Relaxed structures from a DFT study of an adlayer of SiH on Si-terminated HfSi(210) (axes b < c < a)

They can include metastable forms and reference structures, such as a clean host or a free molecule. Learned potentials proposed many of the starting structures, and made any amorphous part.

A slab (HHf24Si25), relaxed in rev-vdW-DF2 with the first 20 atoms held:
50
Lattice="11.48 0 0 -4.7718 9.3161 0 0 0 22.5" pbc="T T F"
Si 0.788 1.233 6
Si 4.815 4.577 6
Si -1.598 5.891 6
Si 2.429 9.235 6
Hf 9.566 1.217 6.156
Hf 3.223 2.393 6.156
Hf 7.18 5.875 6.156
Hf 0.837 7.051 6.156
Hf 6.514 2.595 6.669
Hf 0.172 3.771 6.669
Hf 4.129 7.253 6.669
Hf -2.214 8.428 6.669
Si 4.923 0.411 6.825
Si 8.95 3.754 6.825
Si 2.537 5.069 6.825
Si 6.564 8.412 6.825
Si 2.329 3.303 8.543
Si 7.395 4.618 8.543
Si -0.057 7.961 8.543
Si 5.009 9.276 8.543
Hf 2.297 9.27 8.748
Hf 0.734 1.101 8.759
Hf 4.686 4.614 8.758
Hf -1.645 5.763 8.76
Hf 4.03 1.337 9.247
Hf 9.177 2.485 9.236
Hf 1.645 5.994 9.248
Hf 6.801 7.155 9.264
Si 6.455 2.525 9.35
Si 0.079 3.754 9.352
Si 4.069 7.179 9.355
Si -2.297 8.418 9.362
Hf 2.247 3.342 11.185
Hf 7.392 4.508 11.18
Hf -0.131 7.99 11.187
Hf 4.99 9.184 11.201
Si -0.145 2.095 11.315
Si -2.5 6.727 11.325
Si 2.565 7.979 11.337
Si 4.961 3.323 11.352
Hf 6.748 1.245 11.622
Hf -0.791 4.741 11.63
Hf 4.345 5.897 11.628
Hf 1.599 0.085 11.691
Si 9.044 2.561 12.042
Si 4.016 1.192 12.058
Si 1.607 5.847 12.067
Si 6.698 7.099 12.09
Si 6.278 8.945 13.567
H 1.059 0.215 13.678

A slab (HHf24Si25), relaxed in rev-vdW-DF2 with the first 20 atoms held:
50
Lattice="11.48 0 0 -4.7718 9.3161 0 0 0 22.5" pbc="T T F"
Si 0.788 1.233 6
Si 4.815 4.577 6
Si -1.598 5.891 6
Si 2.429 9.235 6
Hf 9.566 1.217 6.156
Hf 3.223 2.393 6.156
Hf 7.18 5.875 6.156
Hf 0.837 7.051 6.156
Hf 6.514 2.595 6.669
Hf 0.172 3.771 6.669
Hf 4.129 7.253 6.669
Hf -2.214 8.428 6.669
Si 4.923 0.411 6.825
Si 8.95 3.754 6.825
Si 2.537 5.069 6.825
Si 6.564 8.412 6.825
Si 2.329 3.303 8.543
Si 7.395 4.618 8.543
Si -0.057 7.961 8.543
Si 5.009 9.276 8.543
Hf -1.598 5.733 8.688
Hf 0.724 1.118 8.769
Hf 4.684 4.609 8.761
Hf 2.297 9.263 8.759
Hf 4.035 1.357 9.237
Hf 9.184 2.482 9.244
Hf 6.761 7.162 9.227
Si 6.453 2.518 9.339
Hf 1.645 5.99 9.25
Si -2.318 8.463 9.327
Si 0.087 3.757 9.407
Si 4.054 7.181 9.368
Si -2.622 6.652 10.887
Hf 2.25 3.336 11.201
Hf 7.356 4.478 11.193
Hf -0.207 7.97 11.235
Hf 4.997 9.17 11.201
Si 4.955 3.344 11.344
Si 2.538 7.971 11.342
Si -0.132 2.067 11.398
Hf 6.738 1.25 11.62
Hf 4.333 5.904 11.644
Hf 1.637 0.006 11.683
Hf -0.873 4.805 11.704
Si 4.011 1.267 12.048
Si 9.051 2.517 12.07
Si 1.599 5.833 12.063
Si 6.676 7.163 12.112
H -1.646 8.429 12.773
Si -2.377 6.782 13.204

A slab (HHf24Si25), relaxed in rev-vdW-DF2 with the first 20 atoms held:
50
Lattice="11.48 0 0 -4.7718 9.3161 0 0 0 22.5" pbc="T T F"
Si 0.788 1.233 6
Si 4.815 4.577 6
Si -1.598 5.891 6
Si 2.429 9.235 6
Hf 9.566 1.217 6.156
Hf 3.223 2.393 6.156
Hf 7.18 5.875 6.156
Hf 0.837 7.051 6.156
Hf 6.514 2.595 6.669
Hf 0.172 3.771 6.669
Hf 4.129 7.253 6.669
Hf -2.214 8.428 6.669
Si 4.923 0.411 6.825
Si 8.95 3.754 6.825
Si 2.537 5.069 6.825
Si 6.564 8.412 6.825
Si 2.329 3.303 8.543
Si 7.395 4.618 8.543
Si -0.057 7.961 8.543
Si 5.009 9.276 8.543
Hf 0.741 1.103 8.758
Hf 4.691 4.614 8.753
Hf -1.639 5.763 8.764
Hf 2.302 9.272 8.755
Hf 4.024 1.349 9.229
Hf 9.184 2.488 9.248
Hf 6.783 7.142 9.242
Hf 1.637 5.991 9.262
Si -2.304 8.41 9.345
Si 6.457 2.525 9.356
Si 0.084 3.75 9.364
Si 4.055 7.185 9.362
Hf 2.263 3.298 11.166
Hf 7.386 4.527 11.187
Hf -0.159 7.997 11.212
Hf 4.994 9.186 11.187
Si -0.141 2.068 11.346
Si 4.966 3.323 11.349
Si -2.537 6.73 11.313
Si 2.577 7.978 11.342
Hf 1.608 0.092 11.626
Hf 6.755 1.241 11.627
Hf 4.41 5.904 11.624
Hf -0.774 4.753 11.696
Si 4.004 1.203 12.049
Si 9.046 2.539 12.062
Si 1.736 5.772 12.109
Si 6.684 7.212 12.065
Si 0.062 6.679 13.592
H -0.795 5.341 13.675

A slab (HHf24Si25), relaxed in rev-vdW-DF2 with the first 20 atoms held:
50
Lattice="11.48 0 0 -4.7718 9.3161 0 0 0 22.5" pbc="T T F"
Si 0.788 1.233 6
Si 4.815 4.577 6
Si -1.598 5.891 6
Si 2.429 9.235 6
Hf 9.566 1.217 6.156
Hf 3.223 2.393 6.156
Hf 7.18 5.875 6.156
Hf 0.837 7.051 6.156
Hf 6.514 2.595 6.669
Hf 0.172 3.771 6.669
Hf 4.129 7.253 6.669
Hf -2.214 8.428 6.669
Si 4.923 0.411 6.825
Si 8.95 3.754 6.825
Si 2.537 5.069 6.825
Si 6.564 8.412 6.825
Si 2.329 3.303 8.543
Si 7.395 4.618 8.543
Si -0.057 7.961 8.543
Si 5.009 9.276 8.543
Hf 4.687 4.611 8.749
Hf 0.739 1.103 8.765
Hf -1.652 5.758 8.767
Hf 2.301 9.267 8.757
Hf 4.033 1.336 9.244
Hf 6.799 7.141 9.233
Hf 9.186 2.494 9.261
Hf 1.643 5.994 9.251
Si 6.458 2.518 9.353
Si 0.089 3.754 9.355
Si 4.073 7.179 9.35
Si -2.304 8.413 9.35
Hf 2.26 3.33 11.187
Hf 7.387 4.503 11.233
Hf -0.131 7.996 11.182
Hf 5.016 9.159 11.18
Si 4.954 3.317 11.332
Si -2.522 6.753 11.339
Si 2.585 7.977 11.349
Si -0.106 2.068 11.352
Hf 1.602 0.079 11.633
Hf 6.733 1.226 11.62
Hf 4.37 5.897 11.62
Hf -0.762 4.755 11.658
Si 6.668 7.213 12.038
Si 4 1.189 12.065
Si 9.078 2.415 12.055
Si 1.645 5.849 12.066
H 7.405 4.547 13.342
Si 8.937 4.291 13.58

A slab (HHf24Si25), relaxed in rev-vdW-DF2 with the first 20 atoms held:
50
Lattice="11.48 0 0 -4.7718 9.3161 0 0 0 22.5" pbc="T T F"
Si 0.788 1.233 6
Si 4.815 4.577 6
Si -1.598 5.891 6
Si 2.429 9.235 6
Hf 9.566 1.217 6.156
Hf 3.223 2.393 6.156
Hf 7.18 5.875 6.156
Hf 0.837 7.051 6.156
Hf 6.514 2.595 6.669
Hf 0.172 3.771 6.669
Hf 4.129 7.253 6.669
Hf -2.214 8.428 6.669
Si 4.923 0.411 6.825
Si 8.95 3.754 6.825
Si 2.537 5.069 6.825
Si 6.564 8.412 6.825
Si 2.329 3.303 8.543
Si 7.395 4.618 8.543
Si -0.057 7.961 8.543
Si 5.009 9.276 8.543
Hf -1.609 5.747 8.723
Hf 0.727 1.117 8.777
Hf 4.689 4.604 8.757
Hf 2.303 9.259 8.753
Hf 4.028 1.352 9.225
Hf 9.185 2.484 9.249
Hf 6.769 7.158 9.234
Si 6.451 2.514 9.344
Hf 1.643 5.991 9.253
Si -2.314 8.455 9.349
Si 0.087 3.763 9.417
Si 4.059 7.176 9.362
Si -2.63 6.674 10.994
Hf 2.256 3.324 11.198
Hf 7.343 4.481 11.174
Hf -0.155 7.967 11.191
Hf 5.003 9.178 11.194
Si 2.569 7.97 11.349
Si -0.126 2.075 11.405
Si 4.95 3.308 11.356
Hf 6.752 1.244 11.625
Hf 4.35 5.879 11.628
Hf 1.614 0.011 11.734
Hf -0.854 4.847 11.749
Si 4.008 1.204 12.039
Si 1.648 5.822 12.049
Si 9.056 2.526 12.069
Si 6.633 7.169 12.079
Si -1.843 7.205 13.173
H -1.899 5.656 13.555

A slab (H4Hf24Si28), relaxed in rev-vdW-DF2 with the first 20 atoms held:
56
Lattice="11.48 0 0 -4.7718 9.3161 0 0 0 22.5" pbc="T T F"
Si 0.788 1.233 6
Si 4.815 4.577 6
Si -1.598 5.891 6
Si 2.429 9.235 6
Hf 9.566 1.217 6.156
Hf 3.223 2.393 6.156
Hf 7.18 5.875 6.156
Hf 0.837 7.051 6.156
Hf 6.514 2.595 6.669
Hf 0.172 3.771 6.669
Hf 4.129 7.253 6.669
Hf -2.214 8.428 6.669
Si 4.923 0.411 6.825
Si 8.95 3.754 6.825
Si 2.537 5.069 6.825
Si 6.564 8.412 6.825
Si 2.329 3.303 8.543
Si 7.395 4.618 8.543
Si -0.057 7.961 8.543
Si 5.009 9.276 8.543
Hf 0.757 1.089 8.713
Hf -1.657 5.766 8.73
Hf 4.675 4.615 8.762
Hf 2.291 9.286 8.763
Hf 6.78 7.138 9.236
Hf 4.019 1.332 9.271
Hf 9.166 2.498 9.255
Si 0.066 3.782 9.32
Hf 1.639 5.999 9.265
Si -2.304 8.392 9.34
Si 6.429 2.535 9.372
Si 4.056 7.195 9.353
Si -0.155 2.105 11.06
Hf 2.215 3.339 11.222
Hf 7.319 4.559 11.176
Hf -0.145 7.972 11.192
Si -2.535 6.728 11.319
Hf 5.024 9.184 11.258
Si 4.928 3.331 11.366
Si 2.593 8.042 11.371
Hf 1.55 0.089 11.61
Hf 4.345 5.929 11.627
Hf 6.694 1.256 11.653
Hf -0.81 4.712 11.653
Si 1.584 5.922 12.018
Si 6.661 7.148 12.038
Si 4.008 1.125 12.082
Si 8.935 2.611 12.064
Si 2.042 1.859 13.57
Si 1.035 4.124 13.604
Si -0.182 0.679 13.659
Si -1.031 2.9 13.911
H 2.696 1.798 14.919
H 1.458 4.721 14.913
H 6.481 9.294 14.992
H 9.745 3.231 15.197

A slab (H4Hf24Si28), relaxed in rev-vdW-DF2 with the first 20 atoms held:
56
Lattice="11.48 0 0 -4.7718 9.3161 0 0 0 22.5" pbc="T T F"
Si 0.788 1.233 6
Si 4.815 4.577 6
Si -1.598 5.891 6
Si 2.429 9.235 6
Hf 9.566 1.217 6.156
Hf 3.223 2.393 6.156
Hf 7.18 5.875 6.156
Hf 0.837 7.051 6.156
Hf 6.514 2.595 6.669
Hf 0.172 3.771 6.669
Hf 4.129 7.253 6.669
Hf -2.214 8.428 6.669
Si 4.923 0.411 6.825
Si 8.95 3.754 6.825
Si 2.537 5.069 6.825
Si 6.564 8.412 6.825
Si 2.329 3.303 8.543
Si 7.395 4.618 8.543
Si -0.057 7.961 8.543
Si 5.009 9.276 8.543
Hf 0.747 1.097 8.716
Hf -1.649 5.767 8.749
Hf 2.307 9.289 8.736
Hf 4.683 4.612 8.769
Hf 4.027 1.339 9.245
Hf 9.156 2.489 9.244
Si 0.069 3.77 9.336
Hf 1.645 5.995 9.254
Hf 6.789 7.15 9.262
Si -2.302 8.412 9.338
Si 6.444 2.529 9.385
Si 4.063 7.184 9.351
Si -0.178 2.136 11.116
Hf 7.345 4.57 11.183
Hf -0.117 7.996 11.182
Hf 2.239 3.304 11.268
Si -2.537 6.776 11.324
Si 2.583 7.991 11.267
Hf 4.995 9.207 11.251
Si 4.957 3.323 11.411
Hf 1.591 0.145 11.591
Hf -0.769 4.823 11.636
Hf 4.372 5.93 11.633
Hf 6.802 1.26 11.723
Si 4.06 1.154 12.041
Si 1.649 5.891 12.034
Si 9.078 2.733 12.058
Si 6.67 7.206 12.077
Si 11.204 0.224 13.586
Si 8.745 0.927 13.597
Si 1.552 1.891 13.694
Si 0.743 4.101 13.681
H 2.384 1.621 14.917
H 1.415 4.749 14.868
H 6.466 8.809 14.899
H 9.073 1.469 14.965

A slab (H6Hf24Si30), relaxed in rev-vdW-DF2 with the first 20 atoms held:
60
Lattice="11.48 0 0 -4.7718 9.3161 0 0 0 22.5" pbc="T T F"
Si 0.788 1.233 6
Si 4.815 4.577 6
Si -1.598 5.891 6
Si 2.429 9.235 6
Hf 9.566 1.217 6.156
Hf 3.223 2.393 6.156
Hf 7.18 5.875 6.156
Hf 0.837 7.051 6.156
Hf 6.514 2.595 6.669
Hf 0.172 3.771 6.669
Hf 4.129 7.253 6.669
Hf -2.214 8.428 6.669
Si 4.923 0.411 6.825
Si 8.95 3.754 6.825
Si 2.537 5.069 6.825
Si 6.564 8.412 6.825
Si 2.329 3.303 8.543
Si 7.395 4.618 8.543
Si -0.057 7.961 8.543
Si 5.009 9.276 8.543
Hf 0.753 1.101 8.71
Hf 4.683 4.627 8.734
Hf -1.65 5.766 8.744
Hf 2.306 9.299 8.748
Hf 4.031 1.339 9.238
Hf 1.632 5.993 9.242
Hf 9.157 2.487 9.275
Si 0.065 3.769 9.33
Hf 6.776 7.145 9.28
Si -2.311 8.416 9.337
Si 6.441 2.536 9.387
Si 4.051 7.193 9.361
Si -0.14 2.135 11.106
Hf 7.367 4.561 11.209
Hf -0.118 8.031 11.191
Hf 2.241 3.333 11.254
Si 4.925 3.337 11.264
Si -2.508 6.785 11.321
Si 2.579 8.007 11.288
Hf 4.996 9.216 11.257
Hf 1.607 0.151 11.595
Hf -0.75 4.832 11.621
Hf 6.787 1.293 11.745
Hf 4.372 5.925 11.695
Si 1.645 5.916 12.027
Si 6.692 7.247 12.042
Si 4.051 1.202 12.055
Si 9.145 2.748 12.09
Si 11.256 0.291 13.597
Si 8.823 0.879 13.587
Si 7.09 3.184 13.628
Si 1.593 1.934 13.683
Si 0.761 4.151 13.674
Si 6.103 5.434 13.652
H 6.871 6.068 14.784
H 2.414 1.674 14.915
H 7.9 3.289 14.902
H 1.432 4.791 14.864
H 6.531 8.835 14.886
H 8.858 1.057 15.075

A slab (H6Hf24Si30), relaxed in rev-vdW-DF2 with the first 20 atoms held:
60
Lattice="11.48 0 0 -4.7718 9.3161 0 0 0 22.5" pbc="T T F"
Si 0.788 1.233 6
Si 4.815 4.577 6
Si -1.598 5.891 6
Si 2.429 9.235 6
Hf 9.566 1.217 6.156
Hf 3.223 2.393 6.156
Hf 7.18 5.875 6.156
Hf 0.837 7.051 6.156
Hf 6.514 2.595 6.669
Hf 0.172 3.771 6.669
Hf 4.129 7.253 6.669
Hf -2.214 8.428 6.669
Si 4.923 0.411 6.825
Si 8.95 3.754 6.825
Si 2.537 5.069 6.825
Si 6.564 8.412 6.825
Si 2.329 3.303 8.543
Si 7.395 4.618 8.543
Si -0.057 7.961 8.543
Si 5.009 9.276 8.543
Hf 0.756 1.089 8.701
Hf 4.68 4.629 8.723
Hf 2.3 9.273 8.742
Hf -1.652 5.754 8.754
Hf 9.149 2.487 9.213
Hf 4.04 1.322 9.283
Si 6.44 2.532 9.342
Si 0.067 3.75 9.336
Hf 1.633 5.982 9.264
Hf 6.791 7.17 9.281
Si -2.292 8.393 9.333
Si 4.063 7.178 9.382
Si -0.156 2.076 11.102
Si 4.904 3.314 11.124
Hf 2.196 3.28 11.25
Hf -0.123 7.954 11.197
Hf 4.971 9.204 11.225
Hf 7.307 4.536 11.293
Si -2.53 6.739 11.335
Si 2.574 7.986 11.356
Hf 1.636 0.097 11.581
Hf 6.732 1.244 11.639
Hf -0.815 4.728 11.651
Hf 4.379 5.899 11.716
Si 9.09 2.509 11.945
Si 4.024 1.147 12.126
Si 1.606 5.844 12.055
Si 6.696 7.278 12.081
Si 11.177 0.034 13.525
Si 7.448 3.057 13.617
Si 1.512 1.783 13.688
Si 0.697 3.983 13.692
Si 5.607 4.604 13.772
Si 5.233 2.192 13.93
H 2.339 1.565 14.928
H 8.164 2.955 14.929
H 1.358 4.628 14.887
H 6.455 8.716 14.89
H 5.97 5.206 15.113
H 5.101 1.458 15.234

A slab (H6Hf24Si30), relaxed in rev-vdW-DF2 with the first 20 atoms held:
60
Lattice="11.48 0 0 -4.7718 9.3161 0 0 0 22.5" pbc="T T F"
Si 0.788 1.233 6
Si 4.815 4.577 6
Si -1.598 5.891 6
Si 2.429 9.235 6
Hf 9.566 1.217 6.156
Hf 3.223 2.393 6.156
Hf 7.18 5.875 6.156
Hf 0.837 7.051 6.156
Hf 6.514 2.595 6.669
Hf 0.172 3.771 6.669
Hf 4.129 7.253 6.669
Hf -2.214 8.428 6.669
Si 4.923 0.411 6.825
Si 8.95 3.754 6.825
Si 2.537 5.069 6.825
Si 6.564 8.412 6.825
Si 2.329 3.303 8.543
Si 7.395 4.618 8.543
Si -0.057 7.961 8.543
Si 5.009 9.276 8.543
Hf 0.754 1.106 8.725
Hf 4.671 4.625 8.716
Hf 2.308 9.261 8.745
Hf -1.656 5.768 8.763
Hf 9.172 2.48 9.224
Hf 1.649 5.995 9.239
Hf 6.793 7.152 9.245
Hf 4.038 1.317 9.274
Si 6.466 2.505 9.333
Si 0.065 3.785 9.338
Si 4.077 7.174 9.376
Si -2.302 8.409 9.359
Si 4.938 3.255 11.044
Si -0.207 2.122 11.115
Hf 7.306 4.561 11.208
Hf -0.136 7.977 11.183
Hf 2.195 3.323 11.314
Si 2.568 7.954 11.28
Hf 4.98 9.197 11.253
Si -2.535 6.739 11.386
Hf 1.556 0.107 11.611
Hf -0.736 4.795 11.647
Hf 6.774 1.242 11.687
Hf 4.385 5.843 11.707
Si 6.658 7.26 12.024
Si 4.015 1.126 12.127
Si 9.069 2.749 12.058
Si 1.611 5.924 12.075
Si 11.158 0.405 13.649
Si 8.769 0.955 13.581
Si 1.47 2.017 13.586
Si 3.622 3.964 13.594
Si 5.997 4.54 13.59
Si 5.445 2.163 13.868
H 2.186 1.807 14.899
H 6.496 8.835 14.862
H 3.159 4.283 14.988
H 6.194 5.091 14.984
H 8.656 1.241 15.05
H 5.224 1.598 15.246

A slab (H6Hf24Si30), relaxed in rev-vdW-DF2 with the first 20 atoms held:
60
Lattice="11.48 0 0 -4.7718 9.3161 0 0 0 22.5" pbc="T T F"
Si 0.788 1.233 6
Si 4.815 4.577 6
Si -1.598 5.891 6
Si 2.429 9.235 6
Hf 9.566 1.217 6.156
Hf 3.223 2.393 6.156
Hf 7.18 5.875 6.156
Hf 0.837 7.051 6.156
Hf 6.514 2.595 6.669
Hf 0.172 3.771 6.669
Hf 4.129 7.253 6.669
Hf -2.214 8.428 6.669
Si 4.923 0.411 6.825
Si 8.95 3.754 6.825
Si 2.537 5.069 6.825
Si 6.564 8.412 6.825
Si 2.329 3.303 8.543
Si 7.395 4.618 8.543
Si -0.057 7.961 8.543
Si 5.009 9.276 8.543
Hf 4.692 4.594 8.745
Hf 2.303 9.284 8.708
Hf 0.731 1.11 8.799
Hf -1.652 5.775 8.755
Hf 9.18 2.493 9.242
Hf 6.801 7.134 9.222
Hf 4.049 1.32 9.252
Si 6.463 2.517 9.349
Hf 1.647 5.985 9.254
Si 4.084 7.164 9.335
Si 0.079 3.776 9.382
Si -2.317 8.415 9.353
Si 2.539 7.922 11.057
Si -0.182 2.053 11.239
Hf 2.27 3.295 11.222
Hf 7.383 4.53 11.174
Hf -0.192 7.979 11.177
Si 4.988 3.298 11.325
Si -2.571 6.732 11.29
Hf 4.917 9.167 11.333
Hf 6.775 1.177 11.638
Hf 4.401 5.877 11.641
Hf 1.578 0.067 11.714
Hf -0.771 4.758 11.752
Si 3.998 1.186 12.03
Si 9.015 2.611 12.02
Si 6.675 7.133 12.026
Si 1.763 5.789 12.107
Si 0.774 2.908 13.394
Si 0.081 6.682 13.542
Si 11.056 0.815 13.555
H -0.352 4.104 13.616
Si 0.711 9.088 13.553
H 1.04 0.105 13.682
Si 3.219 9.178 13.715
Si 3.243 6.808 13.875
H 4.899 0.155 14.884
H 8.259 0.551 15.026
H 0.087 6.501 15.029
H 2.94 6.219 15.233

A slab (H8Hf24Si32), relaxed in rev-vdW-DF2 with the first 20 atoms held:
64
Lattice="11.48 0 0 -4.7718 9.3161 0 0 0 22.5" pbc="T T F"
Si 0.788 1.233 6
Si 4.815 4.577 6
Si -1.598 5.891 6
Si 2.429 9.235 6
Hf 9.566 1.217 6.156
Hf 3.223 2.393 6.156
Hf 7.18 5.875 6.156
Hf 0.837 7.051 6.156
Hf 6.514 2.595 6.669
Hf 0.172 3.771 6.669
Hf 4.129 7.253 6.669
Hf -2.214 8.428 6.669
Si 4.923 0.411 6.825
Si 8.95 3.754 6.825
Si 2.537 5.069 6.825
Si 6.564 8.412 6.825
Si 2.329 3.303 8.543
Si 7.395 4.618 8.543
Si -0.057 7.961 8.543
Si 5.009 9.276 8.543
Hf 0.769 1.09 8.712
Hf 4.673 4.625 8.714
Hf 2.297 9.274 8.729
Hf -1.656 5.764 8.754
Hf 4.028 1.323 9.275
Hf 9.158 2.49 9.274
Si 0.079 3.76 9.336
Hf 1.633 5.985 9.25
Hf 6.767 7.146 9.289
Si 4.036 7.193 9.323
Si 6.455 2.502 9.354
Si -2.313 8.401 9.355
Si -0.154 2.089 11.086
Si 4.946 3.303 11.08
Hf 7.346 4.513 11.233
Hf -0.145 7.946 11.178
Si 2.551 7.982 11.242
Hf 4.949 9.202 11.232
Si -2.548 6.744 11.336
Hf 2.215 3.332 11.427
Hf 1.561 0.096 11.636
Hf -0.77 4.785 11.624
Hf 4.314 5.878 11.603
Hf 6.741 1.268 11.743
Si 6.626 7.229 12.038
Si 4.021 1.047 12.11
Si 9.158 2.659 12.079
Si 1.584 5.949 12.072
Si 11.15 0.079 13.593
Si 8.73 0.788 13.566
Si 7.149 3.19 13.633
Si 6.026 5.376 13.57
Si 3.772 4.205 13.719
Si 1.363 1.81 13.767
Si 0.462 3.959 13.762
Si 5.006 2.173 13.966
H 6.378 5.887 14.935
H 6.364 8.637 14.89
H 8.904 1.044 15.036
H 2.213 1.567 14.987
H 7.855 3.243 14.956
H 1.027 4.612 14.999
H 3.352 4.657 15.088
H 4.982 1.418 15.263

A slab (H8Hf24Si32), relaxed in rev-vdW-DF2 with the first 20 atoms held:
64
Lattice="11.48 0 0 -4.7718 9.3161 0 0 0 22.5" pbc="T T F"
Si 0.788 1.233 6
Si 4.815 4.577 6
Si -1.598 5.891 6
Si 2.429 9.235 6
Hf 9.566 1.217 6.156
Hf 3.223 2.393 6.156
Hf 7.18 5.875 6.156
Hf 0.837 7.051 6.156
Hf 6.514 2.595 6.669
Hf 0.172 3.771 6.669
Hf 4.129 7.253 6.669
Hf -2.214 8.428 6.669
Si 4.923 0.411 6.825
Si 8.95 3.754 6.825
Si 2.537 5.069 6.825
Si 6.564 8.412 6.825
Si 2.329 3.303 8.543
Si 7.395 4.618 8.543
Si -0.057 7.961 8.543
Si 5.009 9.276 8.543
Hf 0.743 1.106 8.725
Hf -1.639 5.754 8.732
Hf 2.299 9.298 8.715
Hf 4.674 4.599 8.76
Hf 6.801 7.152 9.236
Hf 4.011 1.341 9.266
Hf 9.161 2.493 9.258
Si 0.065 3.776 9.345
Hf 1.654 5.973 9.312
Si 4.09 7.167 9.337
Si -2.309 8.428 9.336
Si 6.435 2.524 9.385
Si 2.581 7.97 11.034
Si -0.189 2.107 11.092
Si -2.592 6.653 11.125
Hf 2.196 3.343 11.233
Hf 7.299 4.541 11.181
Hf -0.169 7.962 11.226
Hf 4.989 9.175 11.279
Si 4.928 3.347 11.363
Hf 1.528 0.056 11.639
Hf 6.688 1.187 11.73
Hf -0.827 4.731 11.684
Hf 4.301 5.931 11.701
Si 3.972 1.235 12.043
Si 8.923 2.635 12.076
Si 1.586 5.915 12.126
Si 6.67 7.109 12.066
Si -1.846 7.685 13.226
Si 2.003 1.767 13.594
Si 1.124 8.538 13.559
Si 3.537 9.222 13.601
Si 11.117 0.554 13.653
Si 0.938 3.976 13.654
Si 3.033 6.873 13.925
Si -1.115 2.817 13.975
H -2.12 6.838 14.442
H 8.445 0.489 14.991
H 2.586 1.7 14.976
H 1.332 4.549 14.982
H 0.634 8.805 14.963
H 6.476 9.158 14.976
H 9.687 3.237 15.247
H 2.74 6.376 15.316

A slab (H8Hf24Si32), relaxed in rev-vdW-DF2 with the first 20 atoms held:
64
Lattice="11.48 0 0 -4.7718 9.3161 0 0 0 22.5" pbc="T T F"
Si 0.788 1.233 6
Si 4.815 4.577 6
Si -1.598 5.891 6
Si 2.429 9.235 6
Hf 9.566 1.217 6.156
Hf 3.223 2.393 6.156
Hf 7.18 5.875 6.156
Hf 0.837 7.051 6.156
Hf 6.514 2.595 6.669
Hf 0.172 3.771 6.669
Hf 4.129 7.253 6.669
Hf -2.214 8.428 6.669
Si 4.923 0.411 6.825
Si 8.95 3.754 6.825
Si 2.537 5.069 6.825
Si 6.564 8.412 6.825
Si 2.329 3.303 8.543
Si 7.395 4.618 8.543
Si -0.057 7.961 8.543
Si 5.009 9.276 8.543
Hf 0.742 1.107 8.723
Hf 2.302 9.302 8.714
Hf 4.678 4.595 8.759
Hf -1.645 5.763 8.752
Hf 6.799 7.144 9.223
Hf 4.018 1.341 9.281
Hf 9.162 2.491 9.262
Hf 1.648 5.969 9.285
Si 4.09 7.158 9.332
Si -2.313 8.434 9.326
Si 6.442 2.526 9.401
Si 0.061 3.78 9.36
Si 2.583 7.957 11.024
Si -0.172 2.087 11.098
Hf 2.204 3.32 11.238
Hf 7.318 4.554 11.197
Si -2.586 6.702 11.165
Hf -0.159 8.014 11.213
Hf 5 9.172 11.259
Si 4.937 3.34 11.379
Hf 1.551 0.053 11.634
Hf 6.697 1.165 11.74
Hf -0.833 4.73 11.733
Hf 4.322 5.937 11.702
Si 6.663 7.129 12.045
Si 3.964 1.216 12.074
Si 8.923 2.621 12.089
Si 1.621 5.886 12.083
Si -1.341 6.928 13.293
Si 11.138 0.499 13.642
Si 2.017 1.764 13.595
Si 1.11 8.513 13.591
Si 3.568 9.157 13.575
Si 0.919 3.954 13.67
Si 2.946 6.836 13.923
Si -1.11 2.759 13.984
H -2.251 7.349 14.422
H 8.493 0.38 14.981
H 2.618 1.693 14.971
H 1.312 4.521 14.998
H 0.653 8.897 14.977
H 6.47 9.088 14.958
H 9.695 3.175 15.259
H 2.712 6.303 15.308

A slab (H8Hf24Si32), relaxed in rev-vdW-DF2 with the first 20 atoms held:
64
Lattice="11.48 0 0 -4.7718 9.3161 0 0 0 22.5" pbc="T T F"
Si 0.788 1.233 6
Si 4.815 4.577 6
Si -1.598 5.891 6
Si 2.429 9.235 6
Hf 9.566 1.217 6.156
Hf 3.223 2.393 6.156
Hf 7.18 5.875 6.156
Hf 0.837 7.051 6.156
Hf 6.514 2.595 6.669
Hf 0.172 3.771 6.669
Hf 4.129 7.253 6.669
Hf -2.214 8.428 6.669
Si 4.923 0.411 6.825
Si 8.95 3.754 6.825
Si 2.537 5.069 6.825
Si 6.564 8.412 6.825
Si 2.329 3.303 8.543
Si 7.395 4.618 8.543
Si -0.057 7.961 8.543
Si 5.009 9.276 8.543
Hf 0.78 1.087 8.707
Hf 4.684 4.601 8.723
Hf 2.293 9.29 8.68
Hf -1.668 5.766 8.78
Hf 1.635 6.003 9.215
Hf 4.04 1.328 9.266
Hf 9.161 2.495 9.275
Si 0.07 3.799 9.324
Si 4.093 7.15 9.286
Hf 6.808 7.124 9.286
Si 6.471 2.488 9.377
Si -2.314 8.429 9.436
Si 2.581 7.958 10.947
Si -0.153 2.086 10.958
Si 4.972 3.281 11.093
Hf 7.379 4.506 11.249
Hf -0.123 7.962 11.183
Hf 2.235 3.406 11.288
Hf 4.974 9.177 11.266
Si -2.48 6.717 11.395
Hf 4.342 5.902 11.62
Hf -0.742 4.621 11.726
Hf 1.49 0.144 11.807
Hf 6.685 1.122 11.763
Si 1.586 5.98 12.041
Si 3.965 1.099 12.092
Si 9.052 2.486 12.05
Si 6.718 7.183 12.091
Si 3.811 8.144 13.443
Si 10.607 1.23 13.475
Si 1.026 2.624 13.49
Si 1.455 8.045 13.464
Si 7.202 3.073 13.649
Si 3.683 4.113 13.63
Si 6.015 5.247 13.587
Si 4.998 2.143 13.965
H 0.797 7.79 14.801
H 10.074 1.082 14.879
H 3.141 4.624 14.94
H 4.32 8.079 14.868
H 1.376 2.779 14.957
H 7.907 3.068 14.975
H 6.273 5.739 14.982
H 4.898 1.386 15.259
